Relaxed structures: Amm2 KNbO3(010) on F-43m CdS(110)

1 cell of KNbO3(010) on 1 of CdS(110), with [100] along [1-10]; the film is strained by +4.5% and +2.8% in the plane and −1.5% along its normal. The learned potential PET-MAD placed the film on the substrate, for up to three pairs of terminations. DFT then relaxed up to 6 Å on each side of the interface, with the rest of the substrate held and the rest of the film rigid, and the same atoms of each slab alone.

The interface (11 Cd, 7 K, 7 Nb, 21 O and 11 S atoms), relaxed in r2SCAN+rVV10:
57
Lattice="4.1451 0 0 0 5.862 0 0 0 56" pbc="T T F"
S 2.08 1.59 7.423
Cd 0.007 0.443 8.072
Cd 2.078 2.965 9.52
S 0.005 4.418 9.689
S 2.076 1.511 11.66
Cd 0.003 0.048 11.754
Cd 2.072 2.931 13.765
S 0 4.396 13.765
Cd 0 0 15.837
S 2.072 1.466 15.837
Cd 2.072 2.931 17.91
S 0 4.396 17.91
Cd 0 0 19.982
S 2.072 1.466 19.982
Cd 2.072 2.931 22.055
S 0 4.396 22.055
Cd 4.135 0.049 24.076
S 2.062 1.496 24.151
S 4.125 4.38 26.106
Cd 2.056 2.968 26.255
Cd 4.002 0.086 28.016
S 1.95 1.555 28.325
O 2.232 4.602 29.272
K 4.096 2.939 30.345
O 0.071 0.071 30.593
Nb 1.97 5.714 30.656
O 2.141 1.636 31.838
O 2.1 4.501 32.061
Nb 1.936 2.789 33.317
O 0.084 2.938 33.325
K 4.107 5.812 33.39
O 2.096 1.492 34.682
O 2.097 4.417 34.772
O 0.01 0.034 36.128
K 0.009 2.875 36.129
Nb 2.081 5.699 36.128
O 2.082 1.544 37.531
O 2.082 4.482 37.53
Nb 2.081 2.768 38.928
O 0.01 2.965 38.928
K 0.009 5.806 38.928
O 2.082 1.551 40.329
O 2.082 4.475 40.331
O 0.01 0.034 41.727
K 0.009 2.875 41.728
Nb 2.081 5.699 41.727
O 2.082 1.544 43.13
O 2.082 4.482 43.128
Nb 2.242 2.803 44.538
O 4.086 2.951 44.521
K 0.061 5.838 44.451
O 2.065 4.506 45.774
O 2.029 1.724 46.066
O 4.084 0.195 47.199
Nb 2.204 5.729 47.15
K 0.065 3.023 47.628
O 2.036 4.689 48.566

The strained slab of Amm2 KNbO3(010) alone (7 K, 7 Nb and 21 O atoms), relaxed in r2SCAN+rVV10:
35
Lattice="4.1451 0 0 0 5.862 0 0 0 33.6" pbc="T T F"
O 2.139 4.789 7.162
K 4.101 3.089 8.067
O 0.076 0.213 8.582
Nb 1.96 5.777 8.612
O 2.136 1.806 9.581
O 2.099 4.546 9.984
Nb 1.925 2.817 11.162
O 0.077 2.953 11.194
K 4.105 5.822 11.295
O 2.092 1.475 12.495
O 2.089 4.414 12.651
O 0.005 0.046 13.992
K 0.003 2.887 13.993
Nb 2.076 5.711 13.992
O 2.077 1.556 15.395
O 2.077 4.494 15.394
Nb 2.076 2.78 16.792
O 0.005 2.977 16.792
K 0.003 5.818 16.792
O 2.077 1.563 18.193
O 2.077 4.487 18.195
O 0.005 0.046 19.591
K 0.003 2.887 19.592
Nb 2.076 5.711 19.591
O 2.077 1.556 20.994
O 2.077 4.494 20.992
K 0.056 5.85 22.315
Nb 2.237 2.815 22.401
O 4.081 2.963 22.385
O 2.06 4.518 23.638
O 2.023 1.736 23.93
Nb 2.199 5.741 25.014
O 4.079 0.207 25.063
K 0.06 3.035 25.492
O 2.031 4.701 26.43
